Relaxed structures: I-42m Cu2ZnSiTe4(001) on F-43m AlP(100)

4 cells of Cu2ZnSiTe4(001) on 10 of AlP(100), with [100] along [02-1]; the film is strained by +2.6% and +2.6% in the plane and −3.3% along its normal. The learned potential PET-MAD placed the film on the substrate, for up to three pairs of terminations. DFT then relaxed up to 6 Å on each side of the interface, with the rest of the substrate held and the rest of the film rigid, and the same atoms of each slab alone.

The interface (70 Al, 32 Cu, 70 P, 16 Si, 64 Te and 16 Zn atoms), relaxed in r2SCAN+rVV10:
268
Lattice="-3.8633 11.59 0 -11.59 -3.8633 0 0 0 53.76" pbc="T T F"
Al -9.655 -1.929 6.902
P -5.792 -0.247 6.874
P -9.658 0.253 6.875
P -1.931 0.253 6.875
Al -13.518 1.935 6.902
Al -5.791 1.935 6.902
P -9.656 3.616 6.874
P -1.929 3.616 6.874
P -13.521 4.116 6.875
P -5.794 4.116 6.875
Al -9.655 5.798 6.902
P -13.519 7.479 6.874
P -5.792 7.479 6.874
P -9.658 7.98 6.875
Al -5.791 9.661 6.902
Al -11.589 -3.863 8.282
Al -11.59 -0.003 8.285
Al -7.725 0 8.282
Al -3.864 -0.003 8.285
Al -11.589 3.863 8.282
Al -7.727 3.86 8.285
Al -3.862 3.863 8.282
Al -11.59 7.724 8.285
Al -7.725 7.727 8.282
Al -3.864 7.724 8.285
P -11.573 -1.934 9.675
P -7.743 -1.933 9.672
P -11.607 1.93 9.672
P -7.709 1.929 9.675
P -3.88 1.931 9.672
P -11.573 5.792 9.675
P -7.743 5.794 9.672
P -3.846 5.792 9.675
P -7.709 9.656 9.675
P -3.88 9.657 9.672
Al -9.655 -1.931 11.05
Al -5.795 -1.933 11.025
Al -13.519 1.932 11.05
Al -9.658 1.931 11.025
Al -5.792 1.932 11.05
Al -1.932 1.931 11.025
Al -13.522 5.794 11.025
Al -9.656 5.796 11.05
Al -5.795 5.794 11.025
Al -5.792 9.659 11.05
P -9.658 0 12.402
P -5.795 0 12.402
P -1.932 0 12.402
P -13.522 3.863 12.402
P -9.658 3.863 12.402
P -5.795 3.863 12.402
P -1.932 3.863 12.402
P -13.522 7.727 12.402
P -9.658 7.727 12.402
P -5.795 7.727 12.402
Al -11.59 0 13.768
Al -7.727 0 13.768
Al -3.863 0 13.768
Al 0 0 13.768
Al -11.59 3.863 13.768
Al -7.727 3.863 13.768
Al -3.863 3.863 13.768
Al -11.59 7.727 13.768
Al -7.727 7.727 13.768
Al -3.863 7.727 13.768
P -11.59 -1.932 15.134
P -7.727 -1.932 15.134
P -11.59 1.932 15.134
P -7.727 1.932 15.134
P -3.863 1.932 15.134
P -11.59 5.795 15.134
P -7.727 5.795 15.134
P -3.863 5.795 15.134
P -7.727 9.658 15.134
P -3.863 9.658 15.134
Al -9.658 -1.932 16.5
Al -5.795 -1.932 16.5
Al -9.658 1.932 16.5
Al -5.795 1.932 16.5
Al -1.932 1.932 16.5
Al -13.522 5.795 16.5
Al -9.658 5.795 16.5
Al -5.795 5.795 16.5
Al -1.932 5.795 16.5
Al -5.795 9.658 16.5
P -9.658 0 17.866
P -5.795 0 17.866
P -1.932 0 17.866
P -13.522 3.863 17.866
P -9.658 3.863 17.866
P -5.795 3.863 17.866
P -1.932 3.863 17.866
P -13.522 7.727 17.866
P -9.658 7.727 17.866
P -5.795 7.727 17.866
Al -11.591 -0.002 19.208
Al -7.717 0.011 19.231
Al -11.59 3.868 19.236
Al -3.873 3.851 19.231
Al -7.727 7.726 19.237
Al -3.861 7.7 19.211
Al -11.592 7.756 19.211
Al -3.865 11.588 19.237
Al -3.866 -0.017 19.253
Al -7.724 3.879 19.253
P -11.566 -1.908 20.587
P -7.685 -1.916 20.586
P -11.621 1.908 20.581
P -7.689 1.932 20.62
P -3.901 1.931 20.62
P -11.61 5.834 20.556
P -7.755 5.816 20.635
P -3.905 5.781 20.585
P -7.701 9.635 20.629
P -3.85 9.622 20.556
Al -9.66 1.886 21.918
Al -1.938 1.972 21.929
Al -13.526 5.799 21.925
Al -9.605 -1.881 21.951
Al -1.986 5.749 21.952
Al -9.738 5.915 21.971
Al -5.805 5.871 22.003
Al -5.724 9.542 21.971
Al -9.646 9.586 22.004
Al -5.793 1.927 22.073
P -1.585 -0.017 23.193
P -10.017 3.873 23.183
P -13.431 3.854 23.289
P -13.624 7.745 23.29
P -5.899 -0.057 23.416
P -9.386 0.012 23.408
P -5.674 3.919 23.417
P -2.201 3.857 23.41
Al -11.588 -0.003 23.491
P -9.469 7.746 23.492
P -5.995 7.709 23.49
Al -7.9 4.081 23.711
Al -3.681 -0.252 23.8
Al -3.886 7.655 24.292
Al -11.58 7.816 24.293
Cu -11.5 -3.359 24.63
Cu -11.692 3.378 24.625
Cu -6.507 4.668 25.522
Cu -5.162 -0.761 25.556
Te -8.703 5.676 26.425
Te -6.83 9.806 26.444
Te -1.139 1.881 26.458
Te -10.519 2.015 26.477
Te -2.81 7.455 26.715
Te -12.7 8.059 26.701
Te -7.124 0.08 26.821
Te -4.543 3.85 26.814
Zn -11.636 0.02 27.959
Si -1.985 0.056 28.01
Si -9.668 3.851 28.012
Zn -7.779 7.727 27.955
Zn -13.549 5.829 28.067
Zn -5.827 1.962 28.214
Si -7.714 -1.854 28.276
Si -3.95 5.777 28.275
Te -11.531 4.833 29.543
Te -3.987 10.67 29.544
Te -9.681 -0.963 29.645
Te -3.783 0.936 29.629
Te -7.873 2.978 29.634
Te -1.987 4.881 29.647
Te -5.845 6.793 29.626
Te -9.684 8.715 29.627
Cu -10.66 -2.871 30.981
Cu -4.865 -0.939 30.981
Cu -8.728 0.992 30.983
Cu -12.591 2.924 30.981
Cu -2.933 2.923 30.983
Cu -6.796 4.856 30.981
Cu -10.659 6.787 30.983
Cu -4.864 8.718 30.983
Te -6.759 0.097 32.346
Te -10.697 1.886 32.346
Te -0.964 2.029 32.346
Te -4.902 3.817 32.346
Te -8.691 5.892 32.346
Te -12.629 7.681 32.346
Te -2.896 7.824 32.346
Te -6.834 9.612 32.346
Zn -7.762 -1.907 33.845
Si -11.625 0.025 33.845
Zn -1.967 0.025 33.845
Si -5.83 1.957 33.845
Zn -9.694 3.888 33.845
Si -13.557 5.82 33.845
Zn -3.899 5.82 33.845
Si -7.762 7.752 33.845
Te -9.766 -0.903 35.343
Te -3.971 1.029 35.343
Te -7.69 2.887 35.343
Te -1.895 4.819 35.343
Te -11.698 4.892 35.343
Te -5.903 6.824 35.343
Te -9.622 8.682 35.343
Te -3.827 10.614 35.343
Cu -10.659 -2.872 36.711
Cu -4.864 -0.94 36.711
Cu -8.728 0.993 36.708
Cu -12.591 2.923 36.711
Cu -2.933 2.924 36.708
Cu -6.796 4.855 36.711
Cu -10.66 6.788 36.708
Cu -4.865 8.719 36.708
Te -6.834 -0.046 38.074
Te -1.039 1.885 38.074
Te -10.622 2.029 38.074
Te -4.827 3.961 38.074
Te -8.766 5.749 38.074
Te -2.971 7.681 38.074
Te -12.554 7.824 38.074
Te -6.759 9.756 38.074
Si -7.762 -1.906 39.573
Zn -11.626 0.025 39.573
Si -1.967 0.025 39.573
Zn -5.831 1.957 39.573
Si -9.694 3.889 39.573
Zn -13.557 5.82 39.573
Si -3.898 5.82 39.573
Zn -7.762 7.752 39.573
Te -9.622 -0.976 41.071
Te -3.827 0.955 41.071
Te -7.834 2.961 41.071
Te -11.554 4.819 41.071
Te -2.039 4.892 41.071
Te -5.759 6.75 41.071
Te -9.766 8.756 41.071
Te -3.971 10.687 41.071
Cu -10.66 -2.871 42.436
Cu -4.865 -0.939 42.436
Cu -8.728 0.992 42.438
Cu -12.591 2.924 42.436
Cu -2.933 2.923 42.438
Cu -6.796 4.856 42.436
Cu -10.659 6.787 42.438
Cu -4.864 8.718 42.438
Te -6.779 0.095 43.805
Te -10.679 1.889 43.803
Te -0.984 2.027 43.805
Te -4.884 3.821 43.803
Te -8.711 5.89 43.805
Te -12.611 7.684 43.803
Te -2.916 7.822 43.805
Te -6.816 9.616 43.803
Si -11.624 0.024 45.3
Si -5.829 1.956 45.3
Si -13.556 5.819 45.3
Si -7.761 7.751 45.3
Zn -7.763 -1.91 45.362
Zn -1.968 0.022 45.362
Zn -9.695 3.885 45.362
Zn -3.9 5.817 45.362
Te -9.904 -1.086 46.837
Te -4.109 0.846 46.837
Te -7.535 3.101 46.836
Te -11.836 4.709 46.837
Te -1.741 5.032 46.836
Te -6.041 6.641 46.837
Te -9.467 8.896 46.836
Te -3.672 10.827 46.836
Cu -8.739 1.02 46.92
Cu -2.944 2.952 46.92
Cu -10.671 6.815 46.92
Cu -4.876 8.747 46.92

The strained slab of I-42m Cu2ZnSiTe4(001) alone (32 Cu, 16 Si, 64 Te and 16 Zn atoms), relaxed in r2SCAN+rVV10:
128
Lattice="-3.8633 11.59 0 -11.59 -3.8633 0 0 0 33.6" pbc="T T F"
Cu -10.667 -2.875 6.522
Cu -4.872 -0.943 6.524
Cu -12.597 2.92 6.523
Cu -6.802 4.852 6.522
Te -7.064 0.023 6.664
Te -10.401 1.961 6.664
Te -1.27 1.955 6.664
Te -4.606 3.893 6.663
Te -8.994 5.818 6.664
Te -3.2 7.75 6.664
Te -12.335 7.758 6.663
Te -6.539 9.689 6.663
Si -7.769 -1.905 8.212
Zn -11.631 0.028 8.158
Si -1.973 0.027 8.212
Zn -5.836 1.959 8.158
Si -9.699 3.891 8.212
Zn -13.563 5.823 8.158
Si -3.904 5.822 8.212
Zn -7.768 7.754 8.158
Te -9.642 -0.983 9.716
Te -3.847 0.948 9.716
Te -7.827 2.968 9.716
Te -11.574 4.812 9.716
Te -2.032 4.9 9.716
Te -5.779 6.743 9.716
Te -9.759 8.763 9.716
Te -3.964 10.695 9.716
Cu -10.667 -2.87 11.077
Cu -4.872 -0.938 11.077
Cu -8.735 0.992 11.08
Cu -12.599 2.925 11.077
Cu -2.94 2.924 11.08
Cu -6.804 4.857 11.077
Cu -10.667 6.787 11.08
Cu -4.872 8.719 11.08
Te -6.766 0.098 12.443
Te -10.705 1.886 12.442
Te -0.971 2.03 12.443
Te -4.91 3.818 12.442
Te -8.698 5.893 12.443
Te -12.637 7.681 12.442
Te -2.903 7.825 12.443
Te -6.842 9.613 12.442
Zn -7.77 -1.906 13.941
Si -11.633 0.026 13.941
Zn -1.975 0.026 13.941
Si -5.838 1.958 13.941
Zn -9.701 3.889 13.941
Si -13.565 5.821 13.941
Zn -3.907 5.821 13.941
Si -7.77 7.753 13.941
Te -9.774 -0.902 15.439
Te -3.979 1.03 15.439
Te -7.698 2.888 15.439
Te -1.903 4.82 15.439
Te -11.705 4.893 15.439
Te -5.91 6.825 15.439
Te -9.63 8.683 15.439
Te -3.835 10.615 15.439
Cu -10.667 -2.871 16.807
Cu -4.872 -0.939 16.807
Cu -8.736 0.993 16.804
Cu -12.599 2.924 16.807
Cu -2.941 2.925 16.804
Cu -6.804 4.856 16.807
Cu -10.667 6.788 16.804
Cu -4.872 8.72 16.804
Te -6.842 -0.045 18.17
Te -1.047 1.886 18.17
Te -10.63 2.03 18.17
Te -4.835 3.961 18.17
Te -8.773 5.75 18.17
Te -2.978 7.681 18.17
Te -12.561 7.825 18.17
Te -6.766 9.756 18.17
Si -7.77 -1.906 19.669
Zn -11.633 0.026 19.669
Si -1.974 0.026 19.669
Zn -5.838 1.957 19.669
Si -9.701 3.89 19.669
Zn -13.565 5.821 19.669
Si -3.906 5.821 19.669
Zn -7.77 7.752 19.669
Te -9.63 -0.976 21.167
Te -3.835 0.956 21.167
Te -7.842 2.961 21.167
Te -11.561 4.819 21.167
Te -2.047 4.893 21.167
Te -5.766 6.751 21.167
Te -9.774 8.756 21.167
Te -3.979 10.688 21.167
Cu -10.667 -2.87 22.532
Cu -4.872 -0.938 22.532
Cu -8.735 0.992 22.534
Cu -12.599 2.925 22.532
Cu -2.94 2.924 22.534
Cu -6.804 4.857 22.532
Cu -10.667 6.787 22.534
Cu -4.872 8.719 22.534
Te -6.787 0.096 23.901
Te -10.687 1.89 23.899
Te -0.992 2.028 23.901
Te -4.892 3.822 23.899
Te -8.719 5.891 23.901
Te -12.618 7.685 23.899
Te -2.924 7.823 23.901
Te -6.823 9.617 23.899
Si -11.632 0.025 25.396
Si -5.837 1.957 25.396
Si -13.564 5.82 25.396
Si -7.769 7.752 25.396
Zn -7.771 -1.909 25.458
Zn -1.976 0.022 25.458
Zn -9.702 3.886 25.458
Zn -3.907 5.817 25.458
Te -9.912 -1.085 26.934
Te -4.117 0.846 26.934
Te -7.543 3.101 26.932
Te -11.843 4.71 26.934
Te -1.748 5.033 26.932
Te -6.048 6.641 26.934
Te -9.475 8.896 26.932
Te -3.68 10.828 26.932
Cu -8.747 1.021 27.017
Cu -2.952 2.953 27.017
Cu -10.679 6.816 27.017
Cu -4.884 8.748 27.017

The interface (70 Al, 32 Cu, 70 P, 16 Si, 64 Te and 16 Zn atoms), relaxed in r2SCAN+rVV10:
268
Lattice="-3.8633 11.59 0 -11.59 -3.8633 0 0 0 56" pbc="T T F"
P -5.793 -0.013 7.163
P -9.656 3.85 7.163
P -1.93 3.85 7.163
P -13.52 7.714 7.163
P -5.793 7.714 7.163
Al -12.085 0.002 8.859
Al -7.234 -0.001 8.855
Al -4.359 0.002 8.859
Al -11.097 3.862 8.855
Al -8.222 3.865 8.859
Al -3.37 3.862 8.855
Al -14.96 7.725 8.855
Al -12.085 7.729 8.859
Al -7.234 7.725 8.855
Al -4.359 7.729 8.859
P -11.588 -1.932 10.127
P -7.73 -1.929 10.13
P -11.594 1.934 10.13
P -7.725 1.931 10.127
P -3.867 1.934 10.13
P -11.588 5.794 10.127
P -7.73 5.797 10.13
P -3.861 5.794 10.127
P -7.725 9.658 10.127
P -3.867 9.661 10.13
Al -9.658 -1.901 11.51
Al -9.657 1.899 11.506
Al -1.93 1.899 11.506
Al -13.521 1.963 11.51
Al -5.795 1.963 11.51
Al -13.52 5.763 11.506
Al -9.658 5.826 11.51
Al -5.794 5.763 11.506
Al -9.657 9.626 11.506
Al -5.795 9.689 11.51
P -5.794 -0.003 12.847
P -9.658 3.861 12.847
P -1.931 3.861 12.847
P -13.521 7.724 12.847
P -5.794 7.724 12.847
P -9.659 0 12.886
P -1.932 0 12.886
P -13.522 3.864 12.886
P -5.795 3.864 12.886
P -9.659 7.727 12.886
Al -11.59 0 14.227
Al -7.727 0 14.227
Al -3.863 0 14.227
Al 0 0 14.227
Al -11.59 3.863 14.227
Al -7.727 3.863 14.227
Al -3.863 3.863 14.227
Al -11.59 7.727 14.227
Al -7.727 7.727 14.227
Al -3.863 7.727 14.227
P -11.59 -1.932 15.593
P -7.727 -1.932 15.593
P -11.59 1.932 15.593
P -7.727 1.932 15.593
P -3.863 1.932 15.593
P -11.59 5.795 15.593
P -7.727 5.795 15.593
P -3.863 5.795 15.593
P -7.727 9.658 15.593
P -3.863 9.658 15.593
Al -9.658 -1.932 16.959
Al -5.795 -1.932 16.959
Al -9.658 1.932 16.959
Al -5.795 1.932 16.959
Al -1.932 1.932 16.959
Al -13.522 5.795 16.959
Al -9.658 5.795 16.959
Al -5.795 5.795 16.959
Al -1.932 5.795 16.959
Al -5.795 9.658 16.959
P -9.658 0 18.325
P -5.795 0 18.325
P -1.932 0 18.325
P -13.522 3.863 18.325
P -9.658 3.863 18.325
P -5.795 3.863 18.325
P -1.932 3.863 18.325
P -13.522 7.727 18.325
P -9.658 7.727 18.325
P -5.795 7.727 18.325
Al -11.59 0 19.691
Al -7.727 0 19.691
Al -3.863 0 19.691
Al 0 0 19.691
Al -11.59 3.863 19.691
Al -7.727 3.863 19.691
Al -3.863 3.863 19.691
Al -11.59 7.727 19.691
Al -7.727 7.727 19.691
Al -3.863 7.727 19.691
P -11.579 1.926 21.027
P -3.855 1.927 21.012
P -3.895 5.818 20.994
P -11.472 -1.931 21.084
P -7.737 1.903 21.079
P -11.601 5.829 21.098
P -7.825 5.801 21.061
P -7.811 9.632 21.058
P -3.811 9.653 21.05
P -7.7 -1.936 21.17
Al -1.889 1.943 22.306
Al -5.845 5.848 22.306
Al -1.958 5.862 22.312
Al -5.815 9.56 22.27
Al -9.687 1.829 22.449
Al -5.762 1.868 22.403
Al -9.712 5.789 22.539
Al -13.512 5.897 22.503
Al -9.596 -1.932 22.624
Al -9.642 9.624 22.617
P -1.859 -0.083 23.485
P -5.807 3.912 23.59
P -1.975 3.911 23.594
P -13.483 3.906 23.731
P -5.905 7.724 23.745
P -9.823 3.756 23.771
P -5.627 0.042 23.928
P -9.808 -0.001 24.04
P -9.643 7.645 24.102
P -13.442 7.712 24.151
Al -7.759 3.696 24.838
Al -3.89 7.34 24.789
Al -3.897 4.307 24.851
Al -0.183 0.373 25.01
Al -7.698 0.529 24.982
Al -3.427 0.196 25.182
Al -11.74 3.296 25.256
Al -12.01 0.196 25.385
Al -7.625 7.934 25.416
Al -11.47 7.153 25.602
P -1.502 1.912 26.146
P -6.872 2.163 26.272
P -3.843 5.881 26.474
P -7.24 9.902 26.52
P -11.012 5.043 26.64
Cu -13.08 1.916 26.84
Cu -7.894 3.915 27.265
Cu -0.452 0.564 27.565
Cu -5.243 -1.536 27.679
Te -7.203 6.294 27.681
Te -4.8 9.791 28.134
Te -10.833 8.371 28.193
Te -10.502 -1.471 28.492
Te -4.791 0.76 28.548
Te -2.498 4.036 28.545
Te -12.52 4.06 28.454
Te -8.752 2.09 28.801
Si -8.808 7.219 29.526
Zn -2.846 -0.582 29.829
Si -14.403 5.435 29.807
Zn -8.681 -2.36 30.089
Si -12.322 -0.687 30.066
Si -6.649 1.475 30.072
Zn -10.561 3.352 30.19
Zn -4.067 5.088 30.266
Te -7.702 8.951 31.242
Te -9.473 5.438 31.361
Te -3.629 7.383 31.419
Te -7.517 -0.439 31.535
Te -1.777 1.333 31.48
Te -5.674 3.362 31.506
Te -13.389 7.136 31.477
Te -11.521 1.237 31.559
Cu -11.448 -3.435 32.829
Cu -5.653 -1.504 32.829
Cu -9.515 0.428 32.832
Cu -13.379 2.36 32.829
Cu -3.72 2.36 32.832
Cu -7.584 4.291 32.829
Cu -11.447 6.223 32.832
Cu -5.652 8.155 32.832
Te -10.409 -1.541 34.194
Te -4.614 0.39 34.194
Te -8.621 2.397 34.195
Te -12.341 4.254 34.194
Te -2.826 4.329 34.195
Te -6.545 6.185 34.194
Te -10.552 8.192 34.195
Te -4.757 10.124 34.195
Si -8.549 -2.469 35.694
Zn -12.412 -0.538 35.694
Si -2.754 -0.538 35.694
Zn -6.617 1.394 35.694
Si -10.48 3.326 35.694
Zn -14.343 5.257 35.694
Si -4.685 5.257 35.694
Zn -8.548 7.189 35.694
Te -7.621 -0.61 37.191
Te -1.826 1.322 37.191
Te -11.41 1.466 37.191
Te -5.615 3.397 37.191
Te -9.552 5.185 37.191
Te -3.757 7.117 37.191
Te -13.342 7.261 37.191
Te -7.547 9.192 37.191
Cu -11.447 -3.435 38.559
Cu -5.652 -1.504 38.559
Cu -9.516 0.428 38.557
Cu -13.378 2.36 38.559
Cu -3.721 2.36 38.557
Cu -7.583 4.292 38.559
Cu -11.448 6.223 38.557
Cu -5.653 8.155 38.557
Te -10.552 -1.466 39.922
Te -4.757 0.465 39.922
Te -8.477 2.322 39.922
Te -12.484 4.329 39.922
Te -2.682 4.254 39.922
Te -6.689 6.261 39.922
Te -10.409 8.117 39.922
Te -4.614 10.049 39.922
Zn -8.548 -2.47 41.421
Si -12.412 -0.538 41.421
Zn -2.753 -0.538 41.421
Si -6.617 1.394 41.421
Zn -10.48 3.325 41.421
Si -14.344 5.257 41.421
Zn -4.685 5.257 41.421
Si -8.549 7.189 41.421
Te -7.547 -0.466 42.919
Te -11.484 1.322 42.919
Te -1.752 1.466 42.919
Te -5.689 3.253 42.919
Te -9.479 5.329 42.919
Te -13.416 7.117 42.919
Te -3.684 7.261 42.919
Te -7.621 9.048 42.919
Cu -11.448 -3.435 44.284
Cu -5.653 -1.504 44.284
Cu -9.515 0.428 44.287
Cu -13.379 2.36 44.284
Cu -3.72 2.36 44.287
Cu -7.584 4.291 44.284
Cu -11.447 6.223 44.287
Cu -5.652 8.155 44.287
Te -10.413 -1.523 45.652
Te -4.618 0.409 45.652
Te -8.618 2.377 45.653
Te -12.344 4.272 45.652
Te -2.824 4.308 45.653
Te -6.549 6.204 45.652
Te -10.55 8.172 45.653
Te -4.755 10.103 45.653
Si -8.548 -2.468 47.148
Si -2.753 -0.537 47.148
Si -10.479 3.327 47.148
Si -4.684 5.258 47.148
Zn -12.408 -0.539 47.21
Zn -6.613 1.393 47.21
Zn -14.34 5.256 47.21
Zn -8.545 7.188 47.21
Te -7.437 -0.748 48.686
Te -1.642 1.183 48.686
Te -11.624 1.62 48.684
Te -5.829 3.552 48.684
Te -9.369 5.047 48.686
Te -3.574 6.979 48.686
Te -13.556 7.415 48.684
Te -7.761 9.347 48.684
Cu -9.543 0.417 48.769
Cu -3.748 2.348 48.769
Cu -11.475 6.212 48.769
Cu -5.68 8.143 48.769
